Relaxed surfaces of LiRhMg4F12 (Cmm2)

Miller indices refer to the conventional cell with roughly a = 6.6 Å, b = 6.6 Å, c = 18.4 Å. A slab's termination, or an adsorbate's site, needn't be the most stable one. Unless it was free, the lattice is the bulk crystal's, which may come from another functional.

A (001) slab (24 F, 2 Li, 8 Mg and 2 Rh atoms), relaxed in r2SCAN with the first 18 atoms held:
36
Lattice="4.6354 0 0 0.0171 4.6353 0 0 0 31.238" pbc="T T F"
Mg 0 0 11.671
F 3.239 1.402 11.757
F 1.414 3.234 11.757
Mg 2.326 2.318 13.225
F 0.921 0.917 13.263
F 3.732 3.718 13.263
Mg 0 0 14.704
F 3.235 1.406 14.811
F 1.418 3.229 14.811
F 0.912 0.909 16.286
Mg 2.326 2.318 16.313
F 3.741 3.727 16.286
Rh 0 0 17.845
F 3.237 1.403 17.807
F 1.415 3.232 17.807
F 0.894 0.891 19.338
F 3.758 3.744 19.338
Li 2.326 2.318 19.418
F 1.007 1.003 7.138
F 3.646 3.632 7.138
Mg 2.326 2.318 7.369
Mg 0 0 8.538
F 3.257 1.384 8.748
F 1.396 3.252 8.748
F 0.919 0.916 10.17
F 3.733 3.72 10.17
Mg 2.326 2.318 10.259
F 3.251 1.389 20.856
F 1.401 3.246 20.856
Mg 0 0 20.97
F 0.928 0.925 22.382
Rh 2.326 2.318 22.433
F 3.724 3.711 22.382
Li 0 0 23.817
F 3.271 1.37 23.832
F 1.382 3.266 23.832

A (111) slab (72 F, 6 Li, 24 Mg and 6 Rh atoms), relaxed in r2SCAN with the first 52 atoms held:
108
Lattice="4.6354 0 0 -0.0171 18.8872 0 0 0 29.2374" pbc="T T F"
Mg 4.618 15.997 11.459
F 1.394 3.328 11.59
F 3.694 1.74 11.664
Mg 2.309 7.929 11.807
F 0.877 14.206 11.925
F 3.22 12.596 12.045
Li 0 0.122 12.222
F 1.397 6.282 12.335
F 3.715 4.672 12.427
Mg 2.309 10.923 12.565
F 0.909 17.157 12.704
F 3.227 15.56 12.789
Mg 0 2.887 12.921
F 1.401 9.243 13.08
F 3.715 7.623 13.174
Li 2.309 13.933 13.327
F 0.941 1.28 13.482
F 3.207 18.496 13.553
Mg 0 5.854 13.673
F 1.398 12.147 13.818
F 3.723 10.551 13.924
Rh 2.309 16.825 14.059
F 0.92 4.222 14.205
F 3.241 2.642 14.303
Mg 0 8.794 14.417
F 1.391 15.108 14.575
F 3.741 13.505 14.691
Mg 2.326 0.922 14.815
F 0.921 7.172 14.952
F 3.239 5.594 15.053
Rh 0 11.839 15.188
F 1.412 18.054 15.3
F 3.709 16.472 15.409
Mg 2.326 3.837 15.553
F 0.912 10.105 15.686
F 3.235 8.553 15.806
Mg 0 14.86 15.953
F 1.411 2.191 16.083
F 3.711 0.603 16.157
Mg 2.326 6.791 16.301
F 0.894 13.068 16.418
F 3.237 11.458 16.539
Li 0 17.872 16.715
F 1.414 5.144 16.829
F 3.732 3.535 16.921
Mg 2.326 9.785 17.059
F 0.926 16.019 17.198
F 3.244 14.423 17.282
Mg 0.017 1.749 17.415
F 1.418 8.105 17.574
F 3.732 6.485 17.668
Li 2.326 12.796 17.821
F 3.956 2.769 7.168
Li 0.081 1.292 7.883
F 3.98 5.781 7.852
F 0.961 18.438 8.233
Mg 4.56 4.032 8.389
F 3.089 16.722 8.37
F 3.929 8.722 8.626
F 1.044 2.544 9
Li 2.283 15.017 9.04
F 3.236 0.738 9.061
Mg 4.553 6.994 9.167
F 1.352 13.41 9.326
F 3.833 11.674 9.393
Rh 2.257 17.984 9.537
F 1.016 5.43 9.657
F 3.293 3.796 9.858
Mg 4.514 9.939 9.923
F 1.301 16.318 10.069
F 3.738 14.65 10.2
Mg 2.356 2.085 10.308
F 0.988 8.346 10.411
F 3.263 6.718 10.604
Rh 0.016 12.965 10.645
F 1.412 0.355 10.798
F 3.618 17.589 10.938
Mg 2.311 4.984 11.044
F 0.954 11.207 11.125
F 3.248 9.653 11.378
F 0.926 0.142 17.972
Mg 0.011 4.72 18.139
F 3.301 17.4 18.174
F 1.299 10.996 18.319
F 3.673 9.314 18.515
Rh 2.347 15.716 18.561
F 0.94 3.058 18.695
F 3.333 1.466 18.877
Mg 0.069 7.635 18.87
F 1.392 14.032 19.028
F 3.479 12.377 19.233
Mg 2.229 18.695 19.258
F 0.991 5.978 19.416
F 3.353 4.371 19.617
Rh 4.585 10.665 19.783
F 1.507 16.934 19.842
Mg 2.263 2.669 20.049
F 3.635 15.256 20.029
Mg 4.561 13.632 20.106
F 0.964 8.795 20.242
F 3.418 7.181 20.283
F 1.729 0.952 20.689
Mg 2.286 5.562 20.796
F 0.695 12.125 21.002
Mg 2.463 8.456 21.327
F 3.333 10.11 21.293
F 1.697 3.89 21.419
F 1.848 6.896 22.164

A (010) slab (72 F, 6 Li, 24 Mg and 6 Rh atoms), relaxed in r2SCAN:
108
Lattice="6.5675 0 0 0 18.3095 0 0 0 23.4846" pbc="T T F"
F 0 3.049 7.146
F 0 6.095 7.19
F 0 9.14 7.234
F 0 12.164 7.202
F 0 15.342 7.157
F 0 18.233 7.153
Li 0 13.698 8.11
Mg 0 1.575 8.343
Mg 0 4.549 8.308
F 2.047 4.56 8.34
F 4.52 4.56 8.34
Mg 0 7.59 8.341
Mg 0 10.685 8.326
F 2.06 13.784 8.343
F 4.508 13.784 8.343
F 1.999 1.561 8.363
F 4.568 1.561 8.363
F 2.048 7.598 8.371
F 4.519 7.598 8.371
F 2.055 10.629 8.396
F 4.513 10.629 8.396
Rh 3.284 12.237 8.415
Rh 0 16.782 8.421
F 1.996 16.766 8.373
F 4.572 16.766 8.373
Mg 3.284 2.986 8.539
Mg 3.284 6.039 8.545
Li 3.284 0.155 8.556
Mg 3.284 9.07 8.577
Mg 3.284 15.338 8.575
F 0 0.001 9.689
F 0 3.095 9.736
F 0 6.122 9.752
F 0 9.168 9.77
F 0 12.137 9.77
F 0 15.284 9.757
F 3.284 12.168 10.412
F 3.284 3.073 10.456
F 3.284 6.101 10.462
F 3.284 9.159 10.485
F 3.284 15.238 10.474
F 3.284 18.278 10.465
Li 0 0.144 11.742
Mg 3.284 1.54 11.742
F 1.338 1.565 11.742
F 5.229 1.565 11.742
Mg 0 2.996 11.742
Mg 3.284 4.547 11.742
F 1.311 4.579 11.742
F 5.256 4.579 11.742
Mg 0 6.046 11.742
F 1.316 7.613 11.742
Mg 3.284 7.587 11.742
F 5.252 7.613 11.742
Mg 0 9.068 11.742
F 1.306 10.652 11.742
Mg 3.284 10.687 11.742
F 5.261 10.652 11.742
Rh 0 12.192 11.742
F 1.275 13.699 11.742
Li 3.284 13.746 11.742
F 5.293 13.699 11.742
Mg 0 15.296 11.742
F 1.309 16.766 11.742
Rh 3.284 16.782 11.742
F 5.258 16.766 11.742
F 3.284 3.073 13.029
F 3.284 6.101 13.023
F 3.284 9.159 12.999
F 3.284 15.238 13.01
F 3.284 18.278 13.02
F 3.284 12.168 13.073
F 0 3.095 13.748
F 0 6.122 13.733
F 0 9.168 13.715
F 0 12.137 13.714
F 0 15.284 13.727
F 0 0.001 13.796
Li 3.284 0.155 14.929
Mg 3.284 2.986 14.945
Mg 3.284 6.039 14.94
Mg 3.284 9.07 14.907
Mg 3.284 15.338 14.91
Mg 0 1.575 15.141
F 1.999 1.561 15.122
F 4.568 1.561 15.122
F 2.047 4.56 15.145
F 4.52 4.56 15.145
Mg 0 7.59 15.144
F 2.048 7.598 15.113
F 4.519 7.598 15.113
F 2.055 10.629 15.089
F 4.513 10.629 15.089
Rh 3.284 12.237 15.07
F 2.06 13.784 15.141
F 4.508 13.784 15.141
Rh 0 16.782 15.064
F 1.996 16.766 15.112
F 4.572 16.766 15.112
Mg 0 4.549 15.176
Mg 0 10.685 15.159
Li 0 13.698 15.374
F 0 3.049 16.339
F 0 6.095 16.294
F 0 9.14 16.25
F 0 12.164 16.283
F 0 15.342 16.327
F 0 18.233 16.332

A (010) slab with CO added as an adsorbate (1 C, 72 F, 6 Li, 24 Mg, 1 O and 6 Rh atoms), relaxed in r2SCAN with the first 66 atoms held:
110
Lattice="6.5675 0 0 0 18.3095 0 0 0 23.4846" pbc="T T F"
F 0 3.049 5.896
F 0 6.095 5.94
F 0 15.342 5.907
F 0 18.233 5.903
F 0 9.14 5.984
F 0 12.164 5.952
Li 0 13.698 6.86
Mg 0 1.575 7.093
F 1.999 1.561 7.113
F 4.568 1.561 7.113
Mg 0 4.549 7.058
F 2.047 4.56 7.09
F 4.52 4.56 7.09
Mg 0 7.59 7.091
F 2.048 7.598 7.121
F 4.519 7.598 7.121
F 2.055 10.629 7.146
F 4.513 10.629 7.146
Mg 0 10.685 7.076
F 2.06 13.784 7.093
F 4.508 13.784 7.093
F 1.996 16.766 7.123
F 4.572 16.766 7.123
Rh 3.284 12.237 7.165
Rh 0 16.782 7.171
Li 3.284 0.155 7.306
Mg 3.284 2.986 7.289
Mg 3.284 6.039 7.295
Mg 3.284 9.07 7.327
Mg 3.284 15.338 7.325
F 0 0.001 8.439
F 0 3.095 8.486
F 0 6.122 8.502
F 0 9.168 8.52
F 0 12.137 8.52
F 0 15.284 8.507
F 3.284 3.073 9.206
F 3.284 6.101 9.212
F 3.284 9.159 9.235
F 3.284 12.168 9.162
F 3.284 15.238 9.224
F 3.284 18.278 9.215
Li 0 0.144 10.492
Mg 3.284 1.54 10.492
F 1.338 1.565 10.492
F 5.229 1.565 10.492
Mg 0 2.996 10.492
Mg 3.284 4.547 10.492
F 1.311 4.579 10.492
F 5.256 4.579 10.492
Mg 0 6.046 10.492
F 1.316 7.613 10.492
Mg 3.284 7.587 10.492
F 5.252 7.613 10.492
Mg 0 9.068 10.492
F 1.306 10.652 10.492
Mg 3.284 10.687 10.492
F 5.261 10.652 10.492
Rh 0 12.192 10.492
F 1.275 13.699 10.492
Li 3.284 13.746 10.492
F 5.293 13.699 10.492
Mg 0 15.296 10.492
F 1.309 16.766 10.492
Rh 3.284 16.782 10.492
F 5.258 16.766 10.492
F 3.276 15.224 11.747
F 3.286 3.078 11.782
F 3.286 6.107 11.779
F 3.273 9.153 11.75
F 3.285 18.277 11.772
F 3.25 12.126 11.884
F 0.011 0.002 12.548
F 0.006 3.091 12.503
F 0.006 6.123 12.49
F 0.027 9.168 12.473
F 0.031 12.127 12.473
F 0.023 15.239 12.478
Mg 3.288 9.037 13.641
Mg 3.294 15.352 13.628
Li 3.291 0.14 13.681
Mg 3.292 2.969 13.696
Mg 3.292 6.017 13.691
F 4.532 10.602 13.791
F 4.533 13.758 13.781
Rh 0.012 16.762 13.813
Mg 0.008 1.546 13.895
F 2.009 1.552 13.881
F 4.575 1.552 13.877
Mg 0.008 4.528 13.931
F 2.054 4.55 13.906
F 4.529 4.55 13.903
Mg 0.008 7.573 13.901
F 2.055 7.585 13.884
F 4.528 7.588 13.872
F 2.087 10.624 13.925
Mg 0.015 10.676 13.888
Rh 3.332 12.212 13.913
F 2.101 13.746 13.922
F 4.578 16.747 13.862
F 2.014 16.75 13.872
Li 0.009 13.704 14.055
F 0.002 9.144 15.001
F 6.472 12.157 15.027
F 0.008 3.031 15.093
F 0.005 6.082 15.052
F 0.009 15.281 15.066
F 0.006 18.219 15.089
C 3.469 12.252 15.757
O 3.558 12.276 16.88
